Relaxed structures from a DFT study of one H2O molecule in hydrogenated amorphous silicon carbonitride (SiCN:H) with 21% H (modelled as Si46N32C26H28)

They can include metastable forms, forms that only their symmetry keeps from distorting, and reference structures, such as a clean host or a free molecule. Many lattices were held, and may come from another functional. Learned potentials proposed many of the starting structures, and made any amorphous part.

A cell of the film with one added H2O (26 C, 30 H, 32 N, 1 O and 46 Si atoms), relaxed in r2SCAN+rVV10:
135
Lattice="11.2932 -0.0652 0.0186 -0.0687 11.1147 0.2766 0.0202 0.2723 11.0325" pbc="T T T"
N 8.832 1.573 0.196
C 5.51 1.432 0.439
N 8.255 5.836 0.436
Si 1.478 2.76 0.49
N 2.682 10.99 0.537
Si 6.952 9.159 0.609
C 5.261 9.827 0.73
Si 9.909 2.869 0.8
C 4.569 4.485 0.84
Si 2.945 5.459 0.91
N 11.096 10.875 0.909
H 10.875 7.331 0.991
N 11.217 6.398 1.21
Si 4.338 8.24 1.166
H 9.207 8.957 1.272
C 8.548 9.841 1.308
C 6.005 7.336 1.411
N 0.111 2.337 1.508
Si 4.585 2.731 1.504
C 2.829 2.251 1.586
Si 5.742 0.106 1.779
Si 2.803 0.454 1.93
Si 5.648 5.391 1.936
H 10.599 4.286 2.129
Si 8.382 5.368 2.117
Si 0.034 0.687 2.169
C 9.591 3.936 2.287
N 7.002 4.393 2.333
H 2.504 2.75 2.509
N 7.054 0.289 2.733
N 3.536 8.331 2.724
C 2.269 5.759 2.826
Si 0.407 6.24 2.818
N 1.452 0.121 2.94
Si 8.467 10.7 3.024
N 8.06 6.856 3.083
C 4.212 11.121 3.14
C 5.074 2.75 3.334
Si 6.334 7.348 3.282
C 9.941 0.746 3.357
H 11.226 4.917 3.377
C 5.047 5.992 3.513
Si 6.851 3.257 3.647
Si 9.795 2.633 3.66
Si 3.486 6.883 3.677
H 1.778 3.205 3.938
Si 4.129 9.471 3.865
C 10.757 7.306 4.069
H 11.204 8.31 4.144
N 5.798 8.809 4.136
Si 4.609 1.171 4.279
N 8.219 2.561 4.308
Si 2.197 4.566 4.31
Si 4.839 4.346 4.356
Si 8.896 7.618 4.383
C 8.61 9.557 4.604
Si 1.794 11.042 4.923
N 6.34 4.162 4.994
N 2.867 9.659 5.093
Si 6.788 9.842 5.16
C 3.014 1.246 5.304
C 5.907 0.31 5.372
H 2.595 2.239 5.426
N 10.517 3.036 5.359
N 1.081 5.206 5.36
Si 9.729 10.986 5.357
N 3.563 4.465 5.452
N 3.463 7.149 5.468
H 6.702 1.024 5.606
Si 0.07 6.588 5.605
N 7.915 6.79 5.672
Si 8.865 2.647 5.906
H 0.292 0.961 6.025
Si 7.06 5.245 5.989
C 0.22 11.017 5.977
H 7.468 7.52 6.237
H 3.257 0.901 6.323
Si 2.618 8.436 6.286
N 8.926 0.893 6.401
Si 0.263 4.12 6.404
H 6.82 9.197 6.533
N 8.192 4.093 6.577
Si 3.897 5.843 6.562
C 0.897 7.886 6.582
H 5.361 11.19 6.615
H 0.129 8.625 6.822
H 0.365 10.464 6.911
N 5.684 5.74 7.025
C 10.688 5.552 7.111
H 8.59 8.902 7.423
Si 9.247 4.691 7.735
N 1.178 3.617 7.948
Si 0.832 6.571 7.875
H 9.26 7.643 8.011
H 6.801 7.834 8.026
O 9.343 8.616 7.97
Si 8.881 1.103 8.138
C 2.697 6.024 8.092
C 3.189 8.851 8.089
H 4.29 8.891 8.188
C 9.678 2.811 8.327
Si 6.601 6.416 8.324
H 2.843 9.872 8.308
H 4.553 3.381 8.36
H 6.471 1.131 8.475
N 8.222 5.716 8.686
N 7.331 1.26 9.005
Si 2.514 4.429 8.975
Si 0.004 3.109 9.138
H 10.052 10.298 9.149
H 4.338 0.4 9.155
H 9.045 2.935 9.209
N 4.181 3.803 9.215
Si 2.584 7.533 9.353
N 9.64 11.152 9.522
C 0.683 7.205 9.568
H 8.153 8.761 9.602
H 1.068 10.634 9.608
H 0.016 8.071 9.661
N 5.901 6.206 9.858
N 1.068 2.09 10.098
Si 5.419 4.556 10.232
Si 8.446 4.939 10.224
N 7.041 3.816 10.317
N 7.399 8.553 10.256
C 10.304 4.354 10.407
Si 1.212 0.403 10.511
Si 7.177 2.108 10.549
Si 4.422 0.351 10.638
H 4.355 6.998 10.556
C 1.795 4.749 10.823
Si 0.254 5.815 10.766
Si 9.582 0.228 10.977
Si 6.957 7.075 10.951
C 3.424 7.379 11.027

A cell of the film with one added H2O (26 C, 30 H, 32 N, 1 O and 46 Si atoms), relaxed in r2SCAN+rVV10:
135
Lattice="11.2932 -0.0652 0.0186 -0.0687 11.1147 0.2766 0.0202 0.2723 11.0325" pbc="T T T"
N 8.824 1.578 0.208
C 5.485 1.436 0.42
N 8.242 5.826 0.432
Si 1.469 2.773 0.491
N 2.667 10.993 0.531
Si 6.935 9.136 0.641
C 5.252 9.834 0.716
Si 9.903 2.87 0.805
C 4.564 4.499 0.843
Si 2.936 5.468 0.907
N 11.077 10.88 0.891
H 10.834 7.333 0.994
N 11.192 6.405 1.209
Si 4.328 8.247 1.155
H 9.201 8.96 1.284
C 8.533 9.839 1.321
C 6.004 7.35 1.399
N 0.105 2.338 1.508
Si 4.578 2.74 1.499
C 2.822 2.258 1.582
Si 5.731 0.121 1.761
Si 2.796 0.46 1.925
Si 5.646 5.396 1.933
H 10.598 4.289 2.134
Si 8.38 5.368 2.115
Si 0.021 0.688 2.162
C 9.59 3.939 2.289
N 6.997 4.398 2.338
H 2.497 2.75 2.509
N 7.064 0.372 2.663
N 3.529 8.337 2.713
C 2.262 5.768 2.819
Si 0.402 6.254 2.812
N 1.441 0.121 2.928
Si 8.44 10.721 3.028
N 8.054 6.856 3.078
C 4.207 11.125 3.126
C 5.07 2.752 3.333
Si 6.331 7.35 3.274
C 9.933 0.748 3.356
H 11.218 4.935 3.377
C 5.043 6.002 3.507
Si 6.845 3.252 3.642
Si 9.793 2.636 3.659
Si 3.478 6.892 3.671
H 1.773 3.215 3.936
Si 4.126 9.477 3.853
C 10.76 7.324 4.058
H 11.215 8.323 4.139
N 5.795 8.808 4.111
Si 4.615 1.16 4.277
N 8.216 2.57 4.31
Si 4.831 4.358 4.34
Si 2.19 4.577 4.305
Si 8.897 7.634 4.365
C 8.587 9.565 4.606
Si 1.792 11.049 4.911
N 6.333 4.17 4.999
N 2.856 9.659 5.078
Si 6.77 9.778 5.204
C 5.928 0.272 5.327
C 3.017 1.24 5.292
Si 9.715 10.988 5.35
H 2.62 2.243 5.414
N 10.518 3.041 5.356
N 3.561 4.48 5.44
N 1.076 5.216 5.357
H 6.737 0.98 5.517
N 3.446 7.157 5.462
Si 0.052 6.589 5.597
N 7.951 6.805 5.653
Si 8.869 2.658 5.904
H 0.281 0.975 5.994
Si 7.071 5.279 5.97
C 0.214 11.025 5.965
H 3.277 0.908 6.309
Si 2.6 8.445 6.277
N 8.935 0.902 6.394
Si 0.263 4.126 6.403
H 7.704 7.485 6.381
H 5.786 3.068 6.558
N 8.185 4.103 6.569
Si 3.893 5.854 6.559
C 0.869 7.897 6.58
H 6.762 9.136 6.555
H 5.403 11.226 6.591
H 0.104 8.649 6.792
H 0.383 10.492 6.907
N 5.691 5.775 7.005
C 10.679 5.549 7.103
O 5.415 2.478 7.244
Si 9.236 4.704 7.731
H 6.177 2.158 7.775
Si 0.808 6.578 7.874
N 1.161 3.626 7.95
H 6.869 7.834 8.025
Si 8.893 1.09 8.126
C 2.677 6.036 8.086
C 3.17 8.86 8.081
H 4.271 8.894 8.175
C 9.655 2.8 8.334
Si 6.611 6.423 8.32
H 2.833 9.885 8.297
H 4.532 3.315 8.409
N 8.205 5.694 8.688
H 6.708 0.453 8.851
N 7.331 1.251 8.995
Si 2.509 4.441 8.979
H 4.318 0.392 9.143
H 9.025 2.926 9.217
Si 11.279 3.058 9.158
N 4.144 3.83 9.234
H 10.406 10.561 9.196
Si 2.568 7.539 9.346
N 9.581 11.073 9.504
C 0.665 7.212 9.567
H 8.166 8.802 9.65
H 1.049 10.661 9.599
H -0.008 8.074 9.667
N 5.894 6.212 9.849
N 1.054 2.101 10.097
Si 5.389 4.56 10.22
Si 8.43 4.926 10.219
N 7.022 3.805 10.306
N 7.399 8.56 10.263
C 10.291 4.353 10.407
Si 1.207 0.422 10.514
H 4.344 7.004 10.545
Si 4.402 0.358 10.625
Si 7.164 2.11 10.562
C 1.776 4.763 10.83
Si 0.235 5.822 10.767
Si 6.954 7.07 10.939
Si 9.554 0.226 10.98
C 3.415 7.386 11.018

A cell of the film with one added H2O (26 C, 30 H, 32 N, 1 O and 46 Si atoms), relaxed in r2SCAN+rVV10:
135
Lattice="11.2932 -0.0652 0.0186 -0.0687 11.1147 0.2766 0.0202 0.2723 11.0325" pbc="T T T"
N 8.841 1.559 0.217
C 5.499 1.431 0.425
N 8.233 5.789 0.435
Si 1.481 2.759 0.48
N 2.69 10.978 0.547
Si 6.965 9.133 0.629
C 5.281 9.83 0.715
Si 9.919 2.866 0.824
C 4.58 4.494 0.841
H 10.725 7.251 0.808
Si 2.947 5.474 0.909
N 11.108 10.836 0.927
Si 4.384 8.236 1.135
N 10.958 6.323 1.161
H 9.207 8.938 1.317
C 8.551 9.826 1.339
C 6.035 7.348 1.406
N 0.125 2.318 1.495
Si 4.594 2.737 1.495
C 2.838 2.258 1.574
Si 5.748 0.117 1.767
Si 2.816 0.472 1.931
Si 5.684 5.377 1.935
H 0.562 9.101 1.894
Si 8.435 5.36 2.125
O 1.084 8.298 2.096
Si 0.033 0.701 2.183
C 9.635 3.921 2.328
H 10.653 4.292 2.26
N 7.036 4.388 2.35
H 2.052 8.519 2.349
H 2.509 2.764 2.492
N 7.069 0.359 2.687
Si 0.407 6.528 2.707
N 3.571 8.347 2.713
C 2.264 5.833 2.779
N 1.459 0.119 2.932
Si 8.448 10.711 3.048
N 8.073 6.851 3.087
C 4.221 11.125 3.134
C 5.081 2.752 3.322
H 11.254 5.166 3.279
Si 6.359 7.34 3.287
C 9.944 0.737 3.374
C 5.071 5.993 3.503
Si 9.783 2.625 3.699
Si 6.859 3.25 3.661
Si 3.516 6.874 3.673
H 1.748 3.248 3.861
Si 4.159 9.487 3.875
C 10.71 7.382 4.119
N 5.805 8.811 4.128
Si 2.14 4.617 4.238
Si 4.617 1.179 4.269
N 8.212 2.544 4.349
Si 4.826 4.342 4.341
H 11.117 8.389 4.291
Si 8.874 7.629 4.402
C 8.571 9.568 4.633
Si 1.799 11.045 4.919
N 6.318 4.151 5.004
N 2.865 9.655 5.078
Si 6.767 9.803 5.228
C 3.01 1.263 5.279
N 1.042 5.206 5.332
C 5.905 0.308 5.365
H 2.582 2.259 5.352
N 10.517 3.014 5.382
N 3.522 4.49 5.396
Si 9.714 10.972 5.37
N 3.463 7.156 5.457
H 6.714 1.014 5.576
Si 0.035 6.581 5.591
N 7.889 6.796 5.663
H 0.283 0.964 6.003
Si 8.87 2.637 5.954
Si 7.042 5.244 5.987
C 0.222 11.013 5.974
H 3.242 0.962 6.313
Si 2.606 8.432 6.278
N 8.928 0.862 6.412
Si 0.259 4.119 6.401
H 7.599 7.484 6.367
Si 3.881 5.838 6.546
N 8.18 4.098 6.578
C 0.879 7.88 6.583
H 6.738 9.161 6.578
H 5.359 11.226 6.617
H 0.115 8.636 6.786
H 0.398 10.48 6.915
N 5.667 5.741 7.025
C 10.685 5.543 7.114
Si 9.236 4.709 7.726
Si 0.809 6.568 7.876
N 1.168 3.61 7.952
H 6.843 7.82 8.023
Si 8.888 1.054 8.143
C 2.681 6.021 8.08
C 3.174 8.849 8.08
H 4.275 8.888 8.179
C 9.666 2.778 8.293
Si 6.604 6.406 8.322
H 2.831 9.872 8.297
H 4.534 3.369 8.367
H 6.503 0.96 8.549
N 8.204 5.685 8.695
N 7.361 1.193 9.045
Si 2.498 4.432 8.972
H 4.324 0.389 9.149
H 9.003 2.93 9.149
Si 11.274 3.028 9.148
N 4.164 3.803 9.217
H 10.463 10.589 9.213
Si 2.574 7.527 9.347
N 9.624 11.073 9.526
C 0.675 7.188 9.58
H 8.137 8.798 9.598
H 1.071 10.622 9.628
H 0.003 8.051 9.674
N 5.898 6.2 9.854
N 1.06 2.073 10.091
Si 5.415 4.547 10.226
Si 8.434 4.903 10.22
N 7.03 3.785 10.309
N 7.425 8.537 10.267
C 10.29 4.307 10.391
Si 1.228 0.404 10.527
H 4.363 6.997 10.533
Si 4.429 0.348 10.633
Si 7.184 2.086 10.564
C 1.785 4.752 10.829
Si 0.206 5.779 10.766
Si 6.973 7.051 10.941
C 3.438 7.385 11.012
Si 9.504 11.322 11.275

A cell of the film with one added H2O (26 C, 30 H, 32 N, 1 O and 46 Si atoms), relaxed in r2SCAN+rVV10:
135
Lattice="11.2932 -0.0652 0.0186 -0.0687 11.1147 0.2766 0.0202 0.2723 11.0325" pbc="T T T"
N 8.792 1.514 0.2
C 5.464 1.366 0.424
N 8.22 5.777 0.433
Si 1.419 2.71 0.506
N 2.66 10.929 0.489
Si 6.925 9.088 0.63
Si 9.863 2.807 0.807
C 4.521 4.422 0.834
C 5.246 9.749 0.772
Si 2.903 5.409 0.91
N 11.056 10.822 0.878
H 10.824 7.28 0.993
N 11.169 6.347 1.211
Si 4.308 8.171 1.171
H 9.183 8.903 1.288
C 8.514 9.781 1.321
C 5.969 7.258 1.407
N 0.063 2.282 1.532
Si 4.54 2.664 1.494
C 2.783 2.181 1.577
Si 5.711 0.049 1.774
Si 2.764 0.377 1.896
Si 5.606 5.327 1.93
H 10.557 4.231 2.127
Si 8.339 5.309 2.116
Si 11.28 0.549 2.169
C 9.55 3.881 2.287
N 6.96 4.331 2.32
H 2.462 2.657 2.514
N 7.031 0.295 2.696
N 3.494 8.27 2.717
C 2.223 5.707 2.82
Si 0.361 6.191 2.818
Si 8.414 10.653 3.033
N 8.014 6.789 3.091
C 4.173 11.055 3.112
N 1.337 11.134 3.168
C 5.036 2.694 3.321
Si 6.291 7.283 3.284
C 9.904 0.681 3.355
H 11.177 4.871 3.379
C 4.997 5.932 3.505
Si 6.813 3.194 3.634
Si 9.759 2.569 3.652
Si 3.44 6.827 3.672
H 1.721 3.165 3.917
Si 4.092 9.413 3.853
C 10.716 7.26 4.064
H 11.167 8.261 4.143
N 5.757 8.75 4.125
Si 4.565 1.108 4.244
N 8.182 2.505 4.302
Si 4.797 4.286 4.349
Si 2.154 4.516 4.303
Si 8.85 7.566 4.383
C 8.548 9.502 4.616
Si 1.752 10.979 4.877
N 6.307 4.119 4.974
N 2.822 9.599 5.075
C 2.959 1.194 5.207
Si 6.728 9.744 5.21
C 5.856 0.246 5.349
H 2.538 2.186 5.323
N 10.479 2.98 5.353
N 3.522 4.409 5.449
N 1.042 5.157 5.359
Si 9.678 10.925 5.354
N 3.407 7.095 5.463
H 6.655 0.96 5.572
Si 0.018 6.531 5.6
N 7.901 6.736 5.669
Si 8.823 2.592 5.899
C 0.183 10.966 5.949
H 0.249 0.921 5.962
Si 7.025 5.195 5.98
H 3.192 0.865 6.226
Si 2.568 8.39 6.281
N 8.89 0.841 6.393
Si 0.216 4.065 6.392
H 7.65 7.42 6.391
N 8.148 4.033 6.572
Si 3.853 5.795 6.553
C 0.835 7.841 6.582
H 6.718 9.107 6.563
H 5.3 11.157 6.595
H 0.071 8.595 6.791
H 0.37 10.447 6.897
N 5.645 5.687 7.023
C 10.649 5.486 7.11
Si 9.198 4.637 7.73
H 2.093 1.826 7.917
N 1.132 3.538 7.95
Si 0.768 6.528 7.877
H 6.814 7.772 8.018
Si 8.84 1.029 8.129
C 2.64 5.981 8.086
C 3.143 8.802 8.081
O 2.778 1.167 8.163
H 4.246 8.811 8.169
C 9.626 2.745 8.329
H 4.537 3.551 8.261
Si 6.576 6.359 8.322
H 2.834 9.838 8.292
H 6.455 0.892 8.552
H 3.428 1.717 8.629
N 8.17 5.632 8.688
N 7.311 1.174 9.026
Si 2.462 4.407 8.989
H 8.98 2.875 9.201
Si 11.225 3.01 9.175
N 4.141 3.766 9.185
H 10.418 10.57 9.188
Si 2.536 7.493 9.349
H 4.447 11.265 9.449
N 9.561 11.026 9.496
C 0.632 7.159 9.571
H 8.11 8.749 9.624
H 0.972 10.576 9.6
H 11.253 7.955 9.695
N 5.863 6.15 9.853
N 0.976 2.055 10.123
Si 5.382 4.502 10.234
Si 8.401 4.875 10.224
N 6.997 3.751 10.324
N 7.363 8.497 10.26
C 10.26 4.299 10.411
Si 1.188 0.361 10.483
H 4.312 6.941 10.544
Si 4.426 0.242 10.639
Si 7.136 2.043 10.555
C 1.748 4.699 10.828
Si 0.203 5.767 10.768
Si 6.924 7.012 10.945
C 3.386 7.326 11.02
Si 9.465 11.279 11.246

A cell of the film with one added H2O (26 C, 30 H, 32 N, 1 O and 46 Si atoms), relaxed in r2SCAN+rVV10:
135
Lattice="11.2932 -0.0652 0.0186 -0.0687 11.1147 0.2766 0.0202 0.2723 11.0325" pbc="T T T"
N 8.906 1.611 0.208
N 8.329 5.874 0.447
C 5.585 1.47 0.451
Si 1.552 2.798 0.501
N 2.757 11.028 0.548
Si 7.028 9.198 0.619
C 5.336 9.865 0.741
Si 9.983 2.907 0.812
C 4.643 4.524 0.852
Si 3.019 5.498 0.921
N 11.171 10.914 0.921
H 10.948 7.369 1.002
N -0.002 6.501 1.203
Si 4.413 8.278 1.177
H 9.282 8.995 1.282
C 8.623 9.88 1.318
C 6.079 7.374 1.422
N 0.186 2.376 1.519
Si 4.66 2.769 1.516
C 2.904 2.289 1.597
Si 5.816 0.144 1.791
Si 2.878 0.492 1.941
Si 5.722 5.429 1.947
H 10.673 4.324 2.141
Si 8.456 5.406 2.129
Si 0.108 0.726 2.18
C 9.665 3.974 2.299
N 7.076 4.431 2.345
H 2.578 2.788 2.519
N 7.128 0.326 2.745
N 3.61 8.369 2.735
C 2.343 5.797 2.838
Si 0.481 6.278 2.829
C 4.355 0.045 2.875
N 1.526 0.16 2.952
Si 8.543 10.738 3.034
N 8.134 6.895 3.094
C 5.148 2.788 3.345
Si 6.409 7.386 3.294
C 10.015 0.785 3.369
H 0.007 5.021 3.37
C 5.121 6.031 3.524
Si 9.869 2.671 3.672
Si 6.924 3.295 3.659
Si 3.56 6.921 3.688
H 1.853 3.243 3.949
Si 4.203 9.51 3.877
C 10.831 7.345 4.08
H -0.015 8.413 4.137
N 5.873 8.847 4.148
Si 4.683 1.21 4.291
N 8.292 2.599 4.32
Si 2.271 4.604 4.321
Si 4.913 4.385 4.368
Si 8.97 7.657 4.393
C 8.686 9.595 4.612
Si 1.868 11.081 4.934
N 6.414 4.2 5.006
N 2.941 9.697 5.104
Si 6.864 9.883 5.168
C 3.089 1.284 5.316
C 5.981 0.348 5.383
H 2.67 2.278 5.438
N 10.591 3.075 5.37
N 1.155 5.244 5.371
Si 9.803 11.023 5.368
N 3.637 4.503 5.464
N 3.536 7.188 5.479
H 6.777 1.062 5.617
Si 0.144 6.625 5.615
N 7.989 6.828 5.683
Si 8.938 2.685 5.918
H 0.366 0.998 6.038
Si 7.134 5.284 6.001
C 0.294 11.055 5.988
H 7.543 7.559 6.248
H 3.332 0.939 6.334
Si 2.691 8.475 6.297
N 9 0.931 6.412
Si 0.337 4.158 6.416
H 6.901 9.239 6.544
N 8.266 4.131 6.589
Si 3.97 5.881 6.573
C 0.969 7.925 6.593
H 5.437 11.227 6.627
H 0.199 8.663 6.827
H 0.439 10.5 6.921
N 5.757 5.779 7.036
C 10.762 5.59 7.122
H 8.613 8.977 7.436
Si 9.32 4.731 7.747
Si 0.905 6.61 7.886
O 9.39 8.688 7.947
N 1.252 3.656 7.959
H 9.32 7.714 7.97
H 6.871 7.872 8.038
Si 8.957 1.142 8.149
C 2.77 6.063 8.104
C 3.262 8.889 8.1
H 4.363 8.929 8.199
C 9.752 2.85 8.338
Si 6.675 6.453 8.336
H 2.917 9.911 8.319
H 4.627 3.42 8.371
H 6.547 1.168 8.486
N 8.295 5.754 8.697
N 7.407 1.295 9.017
Si 2.588 4.469 8.986
Si 0.078 3.147 9.149
H 4.413 0.438 9.166
H 9.12 2.973 9.221
N 4.254 3.842 9.226
H 10.136 10.343 9.159
Si 2.657 7.572 9.365
N 9.718 11.193 9.533
C 0.756 7.244 9.579
H 8.225 8.8 9.611
H 1.142 10.672 9.619
H 0.087 8.109 9.673
N 5.974 6.244 9.87
N 1.143 2.128 10.108
Si 5.493 4.594 10.244
Si 8.52 4.977 10.235
N 7.115 3.853 10.327
N 7.475 8.59 10.267
C 10.378 4.392 10.419
Si 1.287 0.441 10.522
Si 4.497 0.39 10.65
Si 7.252 2.146 10.56
H 4.428 7.037 10.567
C 1.869 4.787 10.834
Si 0.327 5.853 10.777
Si 9.657 0.267 10.988
Si 7.031 7.113 10.962
C 3.498 7.418 11.038

A cell of the film with one added H2O (26 C, 30 H, 32 N, 1 O and 46 Si atoms), relaxed in r2SCAN+rVV10:
135
Lattice="11.2786 -0.0256 -0.1867 -0.0251 11.1966 0.0234 -0.1869 0.023 10.8884" pbc="T T T"
H 0.172 6.082 0.146
N 6.584 1.044 0.203
Si 1.902 2.641 0.223
Si 4.713 0.854 0.317
Si 3.644 5.735 0.266
Si 7.068 5.443 0.474
H 2.401 7.993 0.526
O 10.462 8.063 0.49
C 0.854 1.107 0.629
Si 0.462 4.699 0.566
C 3.444 7.678 0.701
H 1.536 0.29 0.931
Si 9.097 2.976 0.909
H 9.797 7.465 0.883
H 10.277 8.93 0.891
N 7.672 3.911 1.001
H 5.191 4.153 1.049
C 2.308 4.412 1.011
Si 6.952 8.329 1.026
N 7.685 9.934 1.006
C 5.26 5.261 1.118
N 10.447 4.021 1.386
N 7.813 6.833 1.407
H 10.541 10.399 1.441
Si 10.736 0.663 1.621
H 4.54 0.961 1.772
H 7.139 3.645 1.827
Si 7.502 0.22 1.851
C 8.96 1.389 1.951
N 5.765 8.506 2.247
H 2.57 1.28 2.369
Si 4.054 8.216 2.404
Si 2.637 3.927 2.781
Si 10.504 4.511 3.043
Si 5.185 5.479 2.99
C 2.727 2.074 3.09
Si 8.128 6.41 3.104
H 9.432 9 3.293
N 9.866 6.102 3.373
N 3.383 9.579 3.379
C -0.043 1.058 3.511
N 6.947 5.129 3.474
N 4.164 6.885 3.467
H 3.658 1.886 3.618
Si 9.568 1.792 3.705
C 1.004 4.172 3.739
N 4.081 4.346 3.681
C 6.732 10.803 3.661
Si 6.557 8.856 3.764
N 9.328 3.511 3.886
Si 1.18 2.282 4.067
C 10.04 9.005 4.209
Si 4.746 10.43 4.293
H 7.081 2.737 4.469
C 7.617 7.524 4.477
Si 10.756 10.745 4.521
Si 7.779 4.024 4.587
Si 10.597 7.209 4.555
Si 2.537 9.624 5.018
H 5.527 2.959 5.122
Si 4.309 7.414 5.112
C 5.381 8.915 5.117
C 9.399 0.712 5.206
N 0.904 6.852 5.165
Si 1.189 5.149 5.282
Si 7.684 0.03 5.353
H 5.901 1.222 5.356
H 10.547 3.763 5.43
Si 4.199 4.637 5.41
C 3.627 11.161 5.534
Si 8.805 8.419 5.582
N 5.172 6.019 5.687
C 0.954 10.412 5.678
N 1.343 2.124 5.768
H 4.102 2.432 5.894
C 4.943 3.135 6.032
Si 6.821 6.397 5.964
Si 2.041 0.628 6.104
N 6.588 1.099 6.099
C 11.108 4.418 6.114
N 2.711 5.016 6.116
C 2.957 8.152 6.121
N 9.782 7.059 6.168
C 7.861 4.883 6.324
C 7.903 9.756 6.513
Si 6.228 9.025 6.701
Si 9.685 5.376 6.804
Si 1.43 7.439 6.798
H 3.559 8.576 6.938
Si 9.772 1.011 7.03
Si 0.709 3.03 7.084
Si 5.902 2.179 7.275
N 6.665 7.469 7.33
Si 3.985 11.001 7.333
H 8.445 1.274 7.556
Si 0.619 10.243 7.558
N 5.087 9.769 7.698
N 10.758 2.185 7.771
N 0.66 8.582 7.832
N 10.256 10.712 7.805
C 2.176 0.173 7.936
Si 2.63 4.983 7.892
N 1.39 6.158 7.971
C 4.642 1.282 8.181
C 2.148 3.263 8.194
Si 8.675 10.012 8.204
Si 7.737 4.39 8.258
N 9.464 4.58 8.421
H -0.119 8.207 8.373
N 6.989 2.796 8.49
H 5.366 9.824 8.664
Si 2.97 1.709 8.751
H 4.356 6.375 8.931
H 1.136 6.518 8.887
N 8.708 8.433 8.934
H 5.141 0.785 9.012
Si 7.217 7.484 8.974
Si 10.212 3.156 9.101
H 1.61 3.56 9.104
H 3.455 8.607 9.126
H 5.995 5.69 9.238
N 7.626 11.078 9.229
H 4.546 4.645 9.323
C 3.818 5.47 9.257
C 7.067 5.68 9.479
Si 7.539 1.587 9.691
H 9.292 8.358 9.783
N 9.04 2.386 10.163
N 0.334 3.526 10.232
C 6.13 8.41 10.18
Si 4.276 8.75 10.345
H 0.371 0.869 10.483
N 3.186 1.845 10.498
Si 6.535 10.361 10.457
N 4.701 10.449 10.666

A cell of the film with one added H2O (26 C, 30 H, 32 N, 1 O and 46 Si atoms), relaxed in r2SCAN+rVV10:
135
Lattice="11.2786 -0.0256 -0.1867 -0.0251 11.1966 0.0234 -0.1869 0.023 10.8884" pbc="T T T"
N 6.581 1.051 0.202
Si 1.892 2.656 0.227
H 0.131 6.115 0.219
Si 4.709 0.863 0.319
Si 3.646 5.736 0.268
Si 7.069 5.445 0.483
H 2.417 7.994 0.499
H 0.022 9.236 0.547
C 0.843 1.115 0.625
Si 0.446 4.717 0.587
C 3.458 7.681 0.693
H 1.54 0.304 0.912
Si 9.097 2.974 0.92
N 7.672 3.909 1.004
H 5.184 4.142 1.046
C 2.298 4.425 1.018
Si 6.976 8.332 1.03
N 7.685 9.945 1.015
C 5.257 5.249 1.118
N 10.446 4.012 1.405
N 7.792 6.827 1.414
H 10.53 10.374 1.446
Si 10.735 0.645 1.626
H 4.539 0.968 1.775
H 7.128 3.635 1.82
Si 7.506 0.221 1.867
C 8.962 1.386 1.958
N 5.769 8.525 2.24
H 2.561 1.287 2.369
Si 4.063 8.22 2.397
Si 2.631 3.935 2.786
Si 5.188 5.474 2.989
C 2.721 2.081 3.091
Si 10.5 4.511 3.058
Si 8.131 6.413 3.098
H 9.447 8.992 3.284
N 9.863 6.099 3.4
N 3.379 9.577 3.381
C -0.04 1.048 3.517
N 6.948 5.129 3.477
N 4.174 6.887 3.457
H 3.654 1.891 3.615
Si 9.571 1.789 3.709
N 4.077 4.35 3.685
C 6.73 10.812 3.666
C 1.003 4.179 3.753
Si 6.555 8.864 3.76
N 9.326 3.506 3.896
Si 1.177 2.284 4.073
C 10.035 9.006 4.214
Si 4.738 10.432 4.296
H 7.071 2.736 4.465
C 7.611 7.527 4.473
Si 10.754 10.742 4.534
Si 7.773 4.021 4.585
Si 10.587 7.214 4.576
Si 2.535 9.615 5.027
H 5.514 2.956 5.125
Si 4.314 7.413 5.102
C 5.381 8.919 5.116
C 9.399 0.715 5.212
N 0.891 6.864 5.199
Si 1.185 5.159 5.297
Si 7.68 0.037 5.353
H 5.897 1.226 5.361
H 10.546 3.765 5.434
Si 4.194 4.639 5.412
C 3.615 11.159 5.537
Si 8.789 8.431 5.573
N 5.17 6.018 5.682
C 0.945 10.393 5.701
N 1.33 2.119 5.775
H 4.091 2.436 5.906
C 4.935 3.137 6.037
Si 6.817 6.396 5.96
Si 2.03 0.623 6.114
N 6.585 1.105 6.103
C 11.103 4.42 6.12
N 2.708 5.019 6.124
C 2.967 8.139 6.116
N 9.76 7.072 6.196
C 7.853 4.88 6.324
C 7.899 9.767 6.515
Si 6.225 9.026 6.702
Si 9.672 5.369 6.801
Si 1.442 7.451 6.826
H 3.571 8.567 6.929
Si 9.768 1.016 7.034
Si 0.703 3.032 7.091
Si 5.898 2.183 7.278
N 6.656 7.464 7.33
Si 3.978 11.007 7.338
H 8.44 1.271 7.56
Si 0.623 10.254 7.584
N 5.088 9.78 7.699
N 10.749 2.193 7.78
N 10.251 10.717 7.811
C 2.173 0.193 7.946
Si 2.632 4.983 7.899
N 0.73 8.608 7.881
N 1.394 6.159 7.984
C 4.639 1.288 8.186
C 2.14 3.269 8.202
Si 8.667 10.039 8.214
Si 7.727 4.394 8.26
N 9.455 4.592 8.424
H 9.438 7.92 8.45
N 6.988 2.797 8.493
H 5.382 9.861 8.658
Si 2.967 1.719 8.757
H 0.474 8.315 8.824
H 4.357 6.371 8.933
H 1.088 6.456 8.907
H 5.138 0.791 9.017
Si 7.199 7.488 8.984
N 8.718 8.439 8.971
Si 10.205 3.168 9.109
H 1.601 3.569 9.11
H 3.473 8.606 9.12
H 5.987 5.688 9.242
N 7.622 11.075 9.241
H 4.55 4.641 9.327
C 3.822 5.465 9.26
C 7.059 5.683 9.483
Si 7.537 1.592 9.699
N 9.039 2.39 10.17
N 0.323 3.556 10.238
C 6.149 8.432 10.181
H 10.126 8.539 10.285
Si 4.29 8.756 10.341
H 0.356 0.88 10.479
N 3.181 1.856 10.505
Si 6.532 10.375 10.476
O -0.202 8.603 10.724
N 4.699 10.456 10.668
